Relaxed structures from a DFT study of these cases:
- Sn on In's site with added H near the interface of amorphous HfO2 on amorphous In3GaZn2O8
- Sn on In's site near the interface of amorphous HfO2 on amorphous In3GaZn2O8

They can include metastable forms and reference structures, such as a clean host or a free molecule. Learned potentials proposed many of the starting structures, and made any amorphous part.

A periodic cell (Ga10Hf40In29O160SnZn20, net moment 1 μB), relaxed in HSE06:
260
Lattice="11 0 0 0 11 0 0 0 26.6804" pbc="T T T"
O 4.337 5.778 0.32
In 1.716 9.233 0.262
O 5.037 0.032 0.524
Ga 0.825 4.07 0.748
O 3.483 8.287 0.708
In 9.646 1.81 0.949
O 10.496 5.381 0.91
Zn 5.054 1.89 1.105
O 0.422 7.761 1.103
O 7.033 5.312 1.424
Zn 6.904 7.403 1.419
O 7.42 9.668 1.456
O 8.86 7.356 1.562
In 9.602 9.4 1.79
In 1.898 0.939 1.915
O 0.584 2.574 1.89
O 0.687 10.207 1.881
O 1.937 5.056 1.967
In 4.844 9.527 1.96
In 3.66 6.529 2.101
Zn 7.204 0.413 2.285
O 3.551 2.157 2.43
Zn 5.932 4.141 2.436
In 8.896 5.271 2.353
Ga 0.737 6.454 2.405
O 9.218 0.414 2.478
O 6.441 2.292 2.502
O 9.173 3.219 2.827
O 5.379 7.633 2.751
O 3.101 10.414 2.917
Zn 3.024 3.824 3.275
O 2.119 7.364 3.264
O 4.605 5.046 3.447
O 5.759 10.714 3.55
O 10.498 5.96 3.661
In 1.516 9.257 3.694
Zn 4.196 0.852 3.844
O 10.243 9.105 3.884
Zn 7.733 2.433 3.973
In 10.998 3.374 4.005
O 0.622 1.309 4.317
O 7.906 5.631 4.258
In 9.917 0.124 4.523
In 5.746 6.59 4.665
In 9.219 7.404 4.664
O 1.849 3.984 4.77
O 7.253 8.102 4.895
O 7.987 0.693 4.964
In 6.605 9.949 5.333
O 3.444 1.327 5.504
O 7.089 3.114 5.71
O 9.877 3.729 5.739
O 3.807 6.892 5.7
O 1.826 9.295 5.748
Ga 8.077 4.684 5.874
In 1.494 1.163 6.242
In 2.572 5.244 6.232
O 6.335 5.537 6.37
O 4.711 9.716 6.362
Ga 3.324 8.464 6.518
O 10.631 0.045 6.556
O 9.899 7.895 6.559
Ga 4.216 0.421 6.917
Zn 5.5 3.606 6.89
In 7.606 1.433 6.97
Zn 0.301 9.169 6.971
O 7.437 10.368 7.222
O 5.541 1.583 7.399
O 3.828 4.286 7.512
O 8.859 5.272 7.492
O 0.949 5.396 7.527
Sn 10.523 3.945 7.691
O 2.682 0.339 7.923
O 0.825 2.36 7.894
Ga 9.133 7.043 7.949
O 9.093 2.363 8.064
Zn 6.287 6.085 8.177
O 2.773 8.093 8.251
In 10.235 0.513 8.58
O 7.522 7.534 8.739
O 6.314 4.1 8.817
O 0.458 9.742 8.877
Zn 1.452 6.707 8.994
In 7 9.633 9.082
O 10.402 7.005 9.29
Zn 5.418 1.315 9.41
Zn 2.113 1.931 9.351
In 2.602 9.786 9.52
In 4.288 4.457 9.564
O 4.994 10.389 9.575
O 7.301 1.277 9.693
O 10.059 4.223 9.729
O 9.009 10.026 9.744
In 7.988 3.374 9.763
O 5.245 6.426 9.842
O 3.978 2.444 9.888
O 2.639 5.646 10.247
Ga 10.494 8.786 10.274
O 10.405 1.191 10.502
O 2.294 0.441 10.736
O 1.301 8.009 10.729
Ga 9.799 5.906 10.775
In 6.989 7.037 10.994
O 8.02 5.25 11.139
In 3.747 7.177 11.143
In 8.495 0.58 11.246
O 1.636 2.956 11.168
O 6.623 9.056 11.151
O 9.145 7.65 11.324
O 3.548 9.145 11.539
Ga 5.146 10.117 11.543
In 10.608 3.007 11.591
Zn 0.741 0.366 11.84
O 8.514 2.707 11.757
In 3.553 1.903 11.916
O 4.034 4.058 12.101
In 2.021 4.769 12.105
O 10.852 5.198 12.147
O 10.782 9.676 12.088
O 5.424 0.876 12.211
O 5.395 6.739 12.544
In 1.308 8.315 12.794
Zn 8.042 4.204 12.907
O 8.046 10.693 13.018
In 9.104 8.79 13.083
O 10.82 1.5 13.151
O 2.587 6.58 13.164
Ga 4.961 5.087 13.271
O 2.616 1 13.558
O 5.197 9.851 13.664
O 6.384 4.089 13.791
O 10.683 7.47 13.847
O 1.22 3.917 13.938
Zn 5.862 8.042 13.98
O 7.721 7.727 14.091
Hf 6.355 0.411 14.211
Zn 3.369 10.362 14.331
O 9.192 4.582 14.412
Hf 10.965 5.566 14.371
O 2.229 8.761 14.648
Zn 9.788 0.727 14.704
Hf 1.192 2.017 14.686
O 4.313 5.295 15.006
O 5.208 1.923 15.092
Hf 3.127 6.992 15.346
O 8.073 0.445 15.386
O 0.496 10.949 15.386
Zn 8.286 6.717 15.573
O 10.444 2.435 15.658
O 4.887 7.974 15.67
Hf 5.821 3.895 15.771
O 1.479 5.902 15.81
O 2.462 2.378 16.225
O 10.005 5.946 16.243
O 5.86 10.762 16.178
O 3.118 10.717 16.285
O 7.483 2.804 16.379
Hf 9.254 3.859 16.436
O 6.95 5.448 16.382
Hf 1.372 9.735 16.679
Hf 4.343 1.21 16.846
O 7.641 7.939 17.06
O 2.473 7.826 17.246
Hf 5.81 8.933 17.199
Hf 7.785 0.918 17.315
O 4.665 3.389 17.337
O 10.793 8.29 17.376
O 0.14 4.115 17.59
Hf 0.646 6.417 17.639
O 9.47 10.691 17.665
Hf 2.019 3.319 17.907
O 9.247 2.087 18.234
O 8.637 4.662 18.21
O 5.945 1.271 18.32
Hf 7.083 6.024 18.348
Hf 9.042 8.814 18.342
O 5.311 7.393 18.429
O 4.497 9.898 18.521
O 7.221 10.027 18.516
O 1.289 10.678 18.47
O 3.364 1.889 18.674
O 2.184 5.188 18.7
O 0.9 2.14 19.118
Hf 10.488 0.574 19.225
O 5.98 4.811 19.321
Hf 5.244 2.997 19.447
Hf 10.056 3.686 19.43
Hf 3.634 8.154 19.409
O 10.693 5.888 19.497
O 8.351 7.194 19.493
O 1.521 7.732 19.749
O 10.022 9.497 19.992
Hf 5.896 10.7 20.027
Hf 2.499 0.685 20.089
O 6.829 2.446 20.508
Hf 1.537 5.79 20.631
O 4.518 1.04 20.72
O 9.835 1.952 20.695
O 8.717 4.507 20.721
O 3.636 6.558 20.653
O 2.721 9.727 20.743
O 5.068 9.029 20.902
O 0.639 0.196 20.995
O 0.49 4.003 21.023
O 4.303 3.691 21.148
Hf 9.309 6.346 21.136
Hf 0.713 9.084 21.188
O 7.321 10.634 21.377
O 2.303 1.933 21.713
O 0.115 6.988 21.872
Hf 7.492 3.493 21.996
Hf 0.32 2.155 22.075
O 8.052 7.609 22.093
Hf 4.396 5.495 22.233
O 6.414 5.211 22.386
O 2.261 5.64 22.529
Hf 3.905 9.146 22.603
Hf 4.157 2.152 22.653
Hf 8.22 9.523 22.656
O 1.969 8.567 22.818
O 10.235 9.403 22.787
O 4.209 0.043 23.116
O 8.863 5.36 23.065
O 6.197 2.36 23.25
O 8.901 2.617 23.269
O 4.801 7.376 23.264
O 4.04 4.05 23.634
O 0.6 0.684 23.71
O 0.428 3.256 23.807
Hf 7.273 6.585 23.797
Hf 1.354 6.87 23.82
O 8.625 10.91 24.237
O 7.294 8.645 24.252
Hf 9.719 4.218 24.548
O 3.214 1.831 24.557
Hf 7.543 1.7 24.665
Hf 10.522 10.25 24.682
O 3.76 9.208 24.838
O 6.143 0.193 24.935
O 10.941 5.913 24.902
O 5.763 5.808 24.996
O 2.817 6.312 25.034
O 0.596 8.509 25.231
Hf 4.133 0.124 25.264
Hf 1.17 1.907 25.25
O 8.03 3.512 25.465
O 8.427 6.242 25.47
Hf 3.848 4.341 25.601
Hf 4.498 7.397 25.588
Hf 7.308 9.892 26.063
O 10.852 0.574 26.178
O 10.588 3.121 26.192
O 9.307 9.149 26.206
O 2.157 3.519 26.27
Zn 6.761 4.688 26.303
O 5.264 3.194 26.4
Hf 10.034 7.11 26.36
O 2.377 0.292 26.491
O 6.06 8.3 26.535
O 7.961 0.965 26.615

A periodic cell (Ga10HHf40In29O160SnZn20), relaxed in r2SCAN:
261
Lattice="11 0 0 0 11 0 0 0 26.6804" pbc="T T T"
O 4.347 5.747 0.323
In 1.726 9.25 0.256
O 5.062 0.019 0.504
Ga 0.829 4.09 0.733
O 3.484 8.272 0.724
O 10.487 5.388 0.896
In 9.629 1.834 0.95
Zn 5.067 1.886 1.08
O 0.419 7.773 1.119
O 7.003 5.302 1.421
Zn 6.904 7.389 1.401
O 7.399 9.668 1.468
O 8.852 7.351 1.569
In 9.608 9.398 1.787
O 0.577 2.61 1.892
O 0.699 10.217 1.882
In 1.889 0.961 1.965
O 1.938 5.072 1.958
In 4.874 9.531 1.968
In 3.656 6.527 2.103
Zn 7.213 0.42 2.292
In 8.88 5.268 2.339
O 3.575 2.169 2.423
Ga 0.732 6.462 2.417
O 9.219 0.412 2.477
O 6.424 2.288 2.499
Zn 5.917 4.139 2.472
O 5.399 7.627 2.743
O 9.148 3.21 2.807
O 3.135 10.429 2.939
Zn 3.026 3.819 3.268
O 2.112 7.34 3.33
O 4.589 5.053 3.476
O 5.795 10.715 3.575
O 10.495 5.927 3.666
In 1.535 9.266 3.694
Zn 4.258 0.88 3.842
O 10.27 9.101 3.891
Zn 7.723 2.445 3.965
In -0.001 3.393 3.985
O 7.86 5.654 4.238
O 0.676 1.289 4.257
In 9.931 0.133 4.515
In 5.763 6.631 4.65
In 9.233 7.404 4.665
O 1.85 4.007 4.757
O 8.01 0.738 4.984
O 7.277 8.12 4.973
In 6.667 9.995 5.383
O 3.528 1.341 5.523
O 7.04 3.136 5.688
O 9.836 3.775 5.703
O 3.84 7.001 5.68
O 1.883 9.459 5.774
Ga 8.015 4.713 5.855
In 2.57 5.385 6.123
In 1.565 1.014 6.166
O 6.249 5.522 6.373
Ga 3.37 8.549 6.543
O 4.796 9.757 6.483
O 10.667 0.096 6.573
O 9.92 7.947 6.564
Zn 5.407 3.619 6.855
Ga 4.258 0.466 6.987
In 7.633 1.519 6.983
Zn 0.347 9.169 6.979
O 7.579 10.425 7.282
O 0.929 5.527 7.442
O 5.568 1.635 7.458
O 3.646 4.192 7.472
O 8.807 5.33 7.474
H 2.036 3.278 7.572
Sn 10.506 4.065 7.634
O 1.226 2.708 7.721
Ga 9.117 7.106 7.944
O 2.679 0.372 7.964
O 9.237 2.385 8.038
Zn 6.285 6.102 8.173
O 2.775 8.109 8.245
In 10.03 0.353 8.577
O 7.499 7.553 8.742
O 6.292 4.108 8.775
O 0.432 9.722 8.888
Zn 1.444 6.727 8.973
In 6.943 9.631 9.085
O 10.389 7.013 9.288
Zn 2.137 1.85 9.415
Zn 5.473 1.343 9.471
In 4.267 4.454 9.535
O 7.372 1.297 9.643
In 2.589 9.767 9.556
O 4.971 10.421 9.608
In 8.001 3.414 9.741
O 10.091 4.255 9.704
O 5.236 6.428 9.835
O 8.963 9.964 9.823
O 3.998 2.432 9.911
O 2.611 5.637 10.219
Ga 10.491 8.756 10.304
O 10.427 1.175 10.445
O 1.317 7.999 10.725
O 2.309 0.417 10.788
Ga 9.804 5.906 10.778
In 6.988 7.04 11.018
O 1.646 2.945 11.143
O 8.017 5.234 11.126
In 3.735 7.17 11.141
O 6.604 9.062 11.176
In 8.499 0.591 11.278
O 9.148 7.631 11.357
In 10.613 2.998 11.564
O 3.527 9.144 11.596
Ga 5.132 10.118 11.586
O 8.516 2.711 11.749
Zn 0.727 0.358 11.838
In 3.58 1.916 11.959
O 4.031 4.067 12.104
In 2.011 4.772 12.1
O 10.787 9.67 12.093
O 5.466 0.892 12.217
O 10.848 5.195 12.156
O 5.389 6.745 12.553
In 1.34 8.339 12.808
Zn 8.051 4.205 12.908
O 10.804 1.488 13.136
In 9.114 8.788 13.12
O 8.058 10.694 13.054
O 2.583 6.577 13.182
Ga 4.968 5.089 13.276
O 2.618 0.996 13.582
O 5.193 9.855 13.672
O 6.392 4.083 13.79
O 1.216 3.907 13.941
O 10.702 7.477 13.868
Zn 5.858 8.043 13.989
O 7.708 7.68 14.071
Hf 6.355 0.418 14.236
Zn 3.371 10.361 14.35
O 9.191 4.585 14.414
Hf 10.97 5.571 14.385
Zn 9.77 0.705 14.686
Hf 1.175 2.014 14.692
O 2.237 8.759 14.684
O 4.31 5.288 15.012
O 5.192 1.927 15.09
O 8.071 0.428 15.411
Hf 3.135 6.983 15.363
O 0.477 10.931 15.372
Zn 8.285 6.704 15.572
O 10.421 2.415 15.656
O 4.892 7.974 15.676
Hf 5.813 3.892 15.776
O 1.484 5.897 15.831
O 2.45 2.378 16.223
O 5.839 10.757 16.176
O 9.999 5.947 16.255
O 3.102 10.72 16.294
O 7.477 2.8 16.377
Hf 9.249 3.856 16.436
O 6.941 5.449 16.38
Hf 1.354 9.732 16.678
Hf 4.334 1.201 16.852
O 7.644 7.945 17.043
Hf 5.814 8.934 17.206
Hf 7.79 0.92 17.334
O 4.649 3.404 17.343
O 2.499 7.823 17.281
O 10.799 8.288 17.371
O 0.138 4.107 17.587
Hf 0.647 6.415 17.661
O 9.485 10.688 17.662
Hf 2.022 3.318 17.912
O 9.241 2.086 18.243
O 8.624 4.652 18.212
O 5.941 1.275 18.314
Hf 7.075 6.023 18.349
Hf 9.042 8.81 18.336
O 5.307 7.39 18.428
O 4.492 9.906 18.52
O 7.227 10.03 18.519
O 1.287 10.669 18.473
O 3.359 1.875 18.671
O 2.188 5.186 18.712
O 0.894 2.137 19.12
Hf 10.486 0.567 19.234
O 5.973 4.819 19.338
Hf 5.237 3.001 19.445
Hf 10.053 3.683 19.434
Hf 3.602 8.153 19.373
O 10.681 5.876 19.497
O 8.345 7.192 19.486
O 1.49 7.723 19.735
O 10.01 9.486 19.997
Hf 5.902 10.705 20.039
Hf 2.501 0.675 20.093
O 6.832 2.447 20.496
Hf 1.53 5.783 20.641
O 4.52 1.046 20.723
O 9.825 1.947 20.702
O 8.716 4.508 20.725
O 3.626 6.582 20.652
O 2.721 9.71 20.731
O 5.088 9.043 20.909
O 0.636 0.184 21.005
O 0.489 3.997 21.031
O 4.279 3.696 21.132
Hf 9.296 6.353 21.142
Hf 0.705 9.075 21.193
O 7.341 10.671 21.376
O 2.296 1.929 21.711
O 0.105 6.984 21.876
Hf 7.492 3.488 21.992
Hf 0.312 2.146 22.086
O 8.032 7.621 22.082
Hf 4.401 5.499 22.216
O 6.414 5.207 22.375
O 2.26 5.64 22.533
Hf 4.15 2.155 22.649
Hf 3.909 9.137 22.593
Hf 8.216 9.534 22.656
O 1.967 8.565 22.818
O 10.231 9.401 22.791
O 4.195 0.037 23.106
O 8.861 5.375 23.073
O 6.19 2.362 23.24
O 8.908 2.615 23.264
O 4.807 7.37 23.268
O 4.037 4.058 23.619
O 0.603 0.679 23.717
O 0.443 3.26 23.805
Hf 7.261 6.597 23.8
Hf 1.353 6.869 23.828
O 8.623 10.927 24.238
O 7.279 8.659 24.25
O 3.214 1.841 24.548
Hf 9.729 4.211 24.536
Hf 7.529 1.708 24.67
Hf 10.51 10.252 24.69
O 6.136 0.194 24.91
O 10.935 5.909 24.902
O 3.749 9.203 24.852
O 5.76 5.793 24.991
O 2.807 6.308 25.046
O 0.585 8.503 25.234
Hf 4.128 0.126 25.256
Hf 1.175 1.898 25.265
O 8.039 3.522 25.467
O 8.408 6.278 25.481
Hf 3.862 4.318 25.592
Hf 4.492 7.385 25.592
Hf 7.284 9.901 26.07
O 10.845 0.57 26.192
O 10.596 3.124 26.183
O 9.289 9.157 26.211
O 5.293 3.143 26.334
O 2.168 3.515 26.274
Zn 6.756 4.681 26.303
Hf 10.032 7.115 26.354
O 2.385 0.317 26.493
O 6.056 8.288 26.532
O 7.937 0.971 26.622

A periodic cell (Ga10HHf40In29O160SnZn20, charge +1, net moment 1 μB), relaxed in r2SCAN:
261
Lattice="11 0 0 0 11 0 0 0 26.6804" pbc="T T T"
In 1.727 9.239 0.249
O 4.351 5.74 0.334
O 5.06 0.014 0.514
Ga 0.837 4.077 0.736
O 3.477 8.261 0.741
In 9.636 1.824 0.945
O 10.503 5.384 0.923
Zn 5.06 1.88 1.076
O 0.428 7.765 1.13
O 7.006 5.307 1.434
Zn 6.909 7.395 1.418
O 7.406 9.652 1.477
O 8.859 7.344 1.603
In 9.607 9.397 1.788
In 1.891 0.942 1.945
O 0.581 2.597 1.903
O 0.697 10.205 1.891
O 1.945 5.049 1.972
In 4.869 9.515 1.964
In 3.655 6.517 2.11
Zn 7.205 0.43 2.234
In 8.88 5.26 2.348
O 3.569 2.151 2.416
Zn 5.905 4.131 2.445
Ga 0.728 6.439 2.411
O 9.217 0.412 2.48
O 6.422 2.29 2.498
O 9.144 3.204 2.818
O 5.392 7.615 2.768
O 3.125 10.41 2.943
Zn 3.03 3.797 3.259
O 2.106 7.297 3.363
O 4.591 5.033 3.486
O 5.783 10.728 3.547
O 10.505 5.909 3.682
In 1.533 9.238 3.691
Zn 4.227 0.862 3.845
O 10.263 9.097 3.893
Zn 7.714 2.414 3.961
In 10.992 3.38 3.97
O 0.654 1.296 4.28
O 7.886 5.633 4.27
In 9.929 0.125 4.513
In 5.778 6.584 4.658
In 9.233 7.397 4.657
O 1.855 3.963 4.761
O 8.002 0.706 4.976
O 7.271 8.094 4.96
In 6.637 9.969 5.328
O 3.482 1.389 5.502
O 7.107 3.114 5.701
O 9.89 3.75 5.724
O 3.855 6.955 5.723
O 1.848 9.338 5.761
Ga 8.097 4.677 5.869
In 2.462 5.448 6.031
In 1.509 1.162 6.218
O 6.272 5.494 6.398
O 4.751 9.76 6.386
Ga 3.356 8.531 6.542
O 10.645 0.071 6.561
O 9.924 7.915 6.555
Ga 4.233 0.462 6.92
Zn 5.534 3.624 6.896
In 7.627 1.452 6.988
Zn 0.324 9.178 6.973
O 7.479 10.382 7.234
O 5.543 1.641 7.415
O 3.697 4.248 7.425
H 3.095 3.492 7.527
O 8.847 5.288 7.495
O 0.957 5.497 7.461
Sn 10.562 3.987 7.671
O 0.994 2.516 7.821
O 2.685 0.357 7.911
Ga 9.14 7.07 7.942
O 9.154 2.385 8.058
Zn 6.293 6.135 8.178
O 2.812 8.108 8.265
In 10.182 0.464 8.585
O 7.53 7.553 8.741
O 6.283 4.12 8.808
O 0.472 9.739 8.879
Zn 1.468 6.734 8.977
In 6.979 9.646 9.082
O 10.417 7.022 9.282
Zn 5.423 1.333 9.435
Zn 2.038 1.938 9.391
In 2.626 9.818 9.519
O 7.317 1.291 9.645
O 4.966 10.414 9.581
In 8.014 3.405 9.74
O 10.102 4.25 9.72
In 4.374 4.472 9.746
O 3.95 2.457 9.833
O 5.256 6.465 9.842
O 9.007 10.02 9.759
O 2.645 5.644 10.213
Ga 10.508 8.784 10.282
O 10.427 1.215 10.483
O 2.28 0.47 10.735
O 1.331 7.994 10.731
Ga 9.813 5.922 10.768
In 7.007 7.069 11.036
O 8.022 5.253 11.114
In 3.715 7.225 11.125
O 1.65 2.976 11.184
O 6.625 9.096 11.154
In 8.496 0.597 11.25
O 9.158 7.661 11.335
In 10.608 3.026 11.614
O 3.526 9.197 11.577
Ga 5.144 10.141 11.573
O 8.503 2.72 11.744
Zn 0.742 0.377 11.858
In 3.548 1.91 11.914
O 4.08 4.099 12.041
In 2.018 4.805 12.108
O 10.793 9.689 12.075
O 5.438 0.917 12.19
O 10.85 5.22 12.155
O 5.383 6.782 12.535
In 1.33 8.351 12.808
Zn 8.048 4.222 12.901
O 8.048 10.708 13.029
In 9.117 8.811 13.11
O 10.8 1.502 13.15
O 2.598 6.598 13.163
Ga 4.975 5.127 13.267
O 2.6 0.998 13.554
O 5.201 9.875 13.657
O 6.388 4.109 13.777
O 1.217 3.927 13.938
O 10.695 7.497 13.865
O 7.711 7.674 14.035
Zn 5.864 8.067 13.99
Hf 6.358 0.437 14.231
Zn 3.374 10.377 14.341
O 9.195 4.585 14.404
Hf 10.963 5.588 14.389
Zn 9.779 0.72 14.706
Hf 1.182 2.028 14.697
O 2.244 8.769 14.672
O 4.302 5.299 14.994
O 5.188 1.939 15.078
O 8.075 0.425 15.4
Hf 3.136 7.003 15.366
O 0.488 10.945 15.371
Zn 8.274 6.721 15.564
O 10.432 2.429 15.662
O 4.897 7.988 15.669
Hf 5.813 3.901 15.766
O 1.479 5.918 15.824
O 2.458 2.392 16.222
O 9.989 5.956 16.25
O 5.844 10.771 16.169
O 3.107 10.73 16.285
O 7.477 2.802 16.359
Hf 9.245 3.865 16.435
O 6.942 5.456 16.375
Hf 1.359 9.742 16.681
Hf 4.336 1.214 16.85
O 7.643 7.957 17.034
Hf 5.813 8.947 17.207
Hf 7.789 0.924 17.328
O 4.662 3.412 17.339
O 2.503 7.836 17.276
O 10.802 8.296 17.369
O 0.135 4.121 17.587
Hf 0.645 6.423 17.662
O 9.485 10.694 17.658
Hf 2.016 3.325 17.914
O 9.236 2.093 18.24
O 8.619 4.656 18.212
O 5.943 1.282 18.312
Hf 7.071 6.029 18.348
Hf 9.043 8.815 18.332
O 5.307 7.396 18.423
O 4.491 9.914 18.522
O 7.226 10.037 18.517
O 1.29 10.678 18.471
O 3.36 1.887 18.672
O 2.187 5.193 18.711
O 0.889 2.143 19.119
Hf 10.483 0.572 19.233
O 5.976 4.825 19.347
Hf 5.239 3.006 19.443
Hf 10.048 3.688 19.434
Hf 3.606 8.158 19.377
O 10.678 5.882 19.498
O 8.341 7.198 19.484
O 1.491 7.726 19.733
O 10.014 9.49 19.993
Hf 5.904 10.711 20.041
Hf 2.502 0.677 20.091
O 6.828 2.44 20.499
Hf 1.529 5.786 20.642
O 4.518 1.045 20.726
O 9.821 1.951 20.703
O 8.715 4.511 20.733
O 3.626 6.586 20.657
O 2.719 9.712 20.735
O 5.085 9.044 20.908
O 0.635 0.189 21.003
O 0.489 3.998 21.031
O 4.283 3.694 21.136
Hf 9.294 6.357 21.14
Hf 0.704 9.078 21.193
O 7.337 10.667 21.386
O 2.298 1.929 21.714
O 0.104 6.984 21.878
Hf 7.492 3.48 21.992
Hf 0.314 2.148 22.08
O 8.027 7.619 22.09
Hf 4.402 5.494 22.215
O 6.416 5.201 22.386
O 2.262 5.637 22.536
Hf 4.15 2.151 22.649
Hf 3.907 9.132 22.593
Hf 8.209 9.531 22.666
O 1.964 8.562 22.823
O 10.224 9.403 22.794
O 4.198 0.03 23.113
O 8.867 5.377 23.085
O 6.191 2.356 23.251
O 8.901 2.612 23.275
O 4.805 7.368 23.277
O 4.039 4.055 23.623
O 0.604 0.672 23.719
O 0.44 3.254 23.81
Hf 7.266 6.587 23.804
Hf 1.354 6.863 23.828
O 7.279 8.648 24.267
O 8.618 10.92 24.259
Hf 9.727 4.207 24.54
O 3.215 1.835 24.554
Hf 7.525 1.707 24.679
Hf 10.511 10.248 24.689
O 6.136 0.186 24.922
O 10.939 5.903 24.914
O 3.741 9.196 24.864
O 5.763 5.791 25.001
O 2.807 6.301 25.055
O 0.581 8.497 25.239
Hf 4.129 0.118 25.257
Hf 1.177 1.896 25.259
O 8.049 3.509 25.491
O 8.41 6.267 25.5
Hf 3.867 4.313 25.595
Hf 4.492 7.377 25.592
Hf 7.285 9.887 26.072
O 10.847 0.569 26.197
O 10.603 3.125 26.194
O 9.293 9.146 26.225
O 5.303 3.147 26.347
O 2.178 3.503 26.283
Zn 6.77 4.689 26.307
Hf 10.038 7.108 26.361
O 2.385 0.304 26.5
O 7.927 0.961 26.648
O 6.044 8.288 26.555
